Relaxed surfaces of MgBeTe2 (I-42d)

Miller indices refer to the conventional cell with roughly a = 6.2 Å, c = 11.8 Å. A slab's termination, or an adsorbate's site, needn't be the most stable one. Unless it was free, the lattice is the bulk crystal's, which may come from another functional.

A (102) slab with H added as an adsorbate (8 Be, 1 H, 8 Mg and 16 Te atoms, net moment 0.3 μB), relaxed in r2SCAN+rVV10 with the first 16 atoms held:
33
Lattice="6.1291 0 0 0 16.9347 0 0 0 21.0357" pbc="T T F"
Te 4.741 2.36 5.751
Te 4.938 6.321 5.869
Te 4.313 14.788 5.94
Te 4.518 10.257 6.078
Mg 5.847 0.004 6.576
Be 5.846 4.264 6.628
Mg 5.791 12.603 6.618
Be 5.83 8.371 6.686
Mg 3.183 6.283 8.009
Mg 3.249 2.08 8.059
Te 1.584 8.547 8.131
Be 3.157 10.466 8.086
Be 3.253 14.698 8.13
Te 1.903 12.596 8.226
Te 1.397 4.158 8.313
Te 1.738 16.669 8.417
Te 4.825 14.703 10.117
Te 4.966 1.958 10.312
Te 4.209 10.393 10.295
Be 0.102 4.139 10.446
Te 4.721 6.131 10.398
Be 0.193 16.718 10.404
Mg 0.233 8.576 10.596
H 1.189 10.374 10.618
Mg 0.287 12.19 10.586
Be 2.193 10.415 11.628
Be 2.809 6.212 11.813
Mg 2.728 1.949 11.913
Mg 2.802 14.505 11.984
Te 1.471 4.32 12.441
Te 1.255 16.694 12.579
Te 1.916 8.169 12.784
Te 1.604 12.308 13.02

A (102) slab with H added as an adsorbate (8 Be, 1 H, 8 Mg and 16 Te atoms, net moment 1 μB), relaxed in r2SCAN+rVV10 with the first 16 atoms held:
33
Lattice="6.1291 0 0 0 16.9347 0 0 0 21.0357" pbc="T T F"
Te 4.741 2.36 5.751
Te 4.938 6.321 5.869
Te 4.313 14.788 5.94
Te 4.518 10.257 6.078
Mg 5.847 0.004 6.576
Be 5.846 4.264 6.628
Mg 5.791 12.603 6.618
Be 5.83 8.371 6.686
Mg 3.183 6.283 8.009
Mg 3.249 2.08 8.059
Te 1.584 8.547 8.131
Be 3.157 10.466 8.086
Be 3.253 14.698 8.13
Te 1.903 12.596 8.226
Te 1.397 4.158 8.313
Te 1.738 16.669 8.417
Te 4.813 14.751 10.109
Te 4.5 10.243 10.228
Te 4.955 1.888 10.292
Be 0.053 4.038 10.412
Be 0.194 16.728 10.398
Te 4.593 5.952 10.469
H 1.516 6.49 10.454
Mg 0.19 12.369 10.485
Mg 0.349 8.052 10.647
Be 2.431 6.416 11.527
Mg 2.72 1.892 11.898
Be 2.845 10.31 11.947
Mg 2.793 14.558 11.953
Te 1.485 4.274 12.344
Te 1.224 16.68 12.604
Te 1.709 12.222 12.781
Te 1.982 8.345 12.892

A (102) slab with H added as an adsorbate (8 Be, 1 H, 8 Mg and 16 Te atoms, net moment 1 μB), relaxed in r2SCAN+rVV10 with the first 16 atoms held:
33
Lattice="6.1291 0 0 0 16.9347 0 0 0 21.0357" pbc="T T F"
Te 4.741 2.36 5.751
Te 4.938 6.321 5.869
Te 4.313 14.788 5.94
Te 4.518 10.257 6.078
Mg 5.847 0.004 6.576
Be 5.846 4.264 6.628
Mg 5.791 12.603 6.618
Be 5.83 8.371 6.686
Mg 3.183 6.283 8.009
Mg 3.249 2.08 8.059
Te 1.584 8.547 8.131
Be 3.157 10.466 8.086
Be 3.253 14.698 8.13
Te 1.903 12.596 8.226
Te 1.397 4.158 8.313
Te 1.738 16.669 8.417
Te 4.801 14.774 10.122
Te 4.519 10.353 10.188
Te 4.968 1.92 10.305
Te 4.652 5.972 10.403
Be 0.185 16.749 10.408
Be 0.091 4.051 10.451
Mg 0.222 12.451 10.497
Mg 0.159 8.215 10.556
Mg 2.728 1.911 11.917
Be 2.779 6.139 11.873
Mg 2.812 14.518 12.012
Be 2.959 10.253 12.163
Te 1.455 4.253 12.456
H 4.362 10.321 12.556
Te 1.249 16.664 12.594
Te 1.885 8.177 12.682
Te 1.684 12.175 12.797

A (102) slab (8 Be, 8 Mg and 16 Te atoms), relaxed in r2SCAN+rVV10 with the first 16 atoms held:
32
Lattice="6.1291 0 0 0 16.9347 0 0 0 21.0357" pbc="T T F"
Te 4.741 2.36 5.751
Te 4.938 6.321 5.869
Te 4.313 14.788 5.94
Te 4.518 10.257 6.078
Mg 5.847 0.004 6.576
Be 5.846 4.264 6.628
Mg 5.791 12.603 6.618
Be 5.83 8.371 6.686
Mg 3.183 6.283 8.009
Mg 3.249 2.08 8.059
Te 1.584 8.547 8.131
Be 3.157 10.466 8.086
Be 3.253 14.698 8.13
Te 1.903 12.596 8.226
Te 1.397 4.158 8.313
Te 1.738 16.669 8.417
Te 4.798 14.783 10.125
Te 4.459 10.359 10.232
Te 4.966 1.922 10.313
Te 4.647 5.971 10.408
Be 0.188 16.753 10.408
Be 0.092 4.051 10.452
Mg 0.118 8.235 10.531
Mg 0.181 12.44 10.479
Mg 2.723 1.916 11.922
Be 2.763 6.15 11.854
Be 2.78 10.258 11.917
Mg 2.778 14.513 11.969
Te 1.452 4.263 12.463
Te 1.246 16.665 12.6
Te 1.873 8.2 12.673
Te 1.67 12.158 12.792

A (102) slab (8 Be, 8 Mg and 16 Te atoms), relaxed in HSE06+D4 with the first 16 atoms held:
32
Lattice="6.1291 0 0 0 16.9347 0 0 0 21.0357" pbc="T T F"
Te 4.741 2.36 5.751
Te 4.938 6.321 5.869
Te 4.313 14.788 5.94
Te 4.518 10.257 6.078
Mg 5.847 0.004 6.576
Be 5.846 4.264 6.628
Mg 5.791 12.603 6.618
Be 5.83 8.371 6.686
Mg 3.183 6.283 8.009
Mg 3.249 2.08 8.059
Te 1.584 8.547 8.131
Be 3.157 10.466 8.086
Be 3.253 14.698 8.13
Te 1.903 12.596 8.226
Te 1.397 4.158 8.313
Te 1.738 16.669 8.417
Te 4.804 14.784 10.075
Te 4.461 10.347 10.179
Te 4.979 1.91 10.273
Be 0.085 4.035 10.406
Te 4.659 5.946 10.368
Mg 0.164 12.431 10.434
Be 0.177 16.746 10.357
Mg 0.102 8.219 10.487
Mg 2.715 1.897 11.839
Be 2.764 6.13 11.778
Be 2.773 10.238 11.835
Mg 2.765 14.498 11.879
Te 1.46 4.248 12.382
Te 1.244 16.649 12.521
Te 1.883 8.179 12.586
Te 1.677 12.137 12.708

A (102) slab with H added as an adsorbate (8 Be, 1 H, 8 Mg and 16 Te atoms, net moment 1 μB), relaxed in HSE06+D4 with the first 16 atoms held:
33
Lattice="6.1291 0 0 0 16.9347 0 0 0 21.0357" pbc="T T F"
Te 4.741 2.36 5.751
Te 4.938 6.321 5.869
Te 4.313 14.788 5.94
Te 4.518 10.257 6.078
Mg 5.847 0.004 6.576
Be 5.846 4.264 6.628
Mg 5.791 12.603 6.618
Be 5.83 8.371 6.686
Mg 3.183 6.283 8.009
Mg 3.249 2.08 8.059
Te 1.584 8.547 8.131
Be 3.157 10.466 8.086
Be 3.253 14.698 8.13
Te 1.903 12.596 8.226
Te 1.397 4.158 8.313
Te 1.738 16.669 8.417
Te 4.815 14.748 10.072
Te 4.985 1.967 10.269
Te 4.808 6.109 10.334
Te 4.197 10.353 10.311
Be 0.102 4.108 10.396
Be 0.169 16.754 10.356
Mg 0.236 8.562 10.54
Mg 0.19 12.308 10.535
H 1.119 10.423 10.559
Be 2.128 10.597 11.529
Be 2.877 6.131 11.664
Mg 2.723 1.958 11.815
Mg 2.755 14.573 11.876
Te 1.513 4.346 12.363
Te 2.252 8.247 12.536
Te 1.244 16.742 12.515
Te 1.546 12.395 12.931
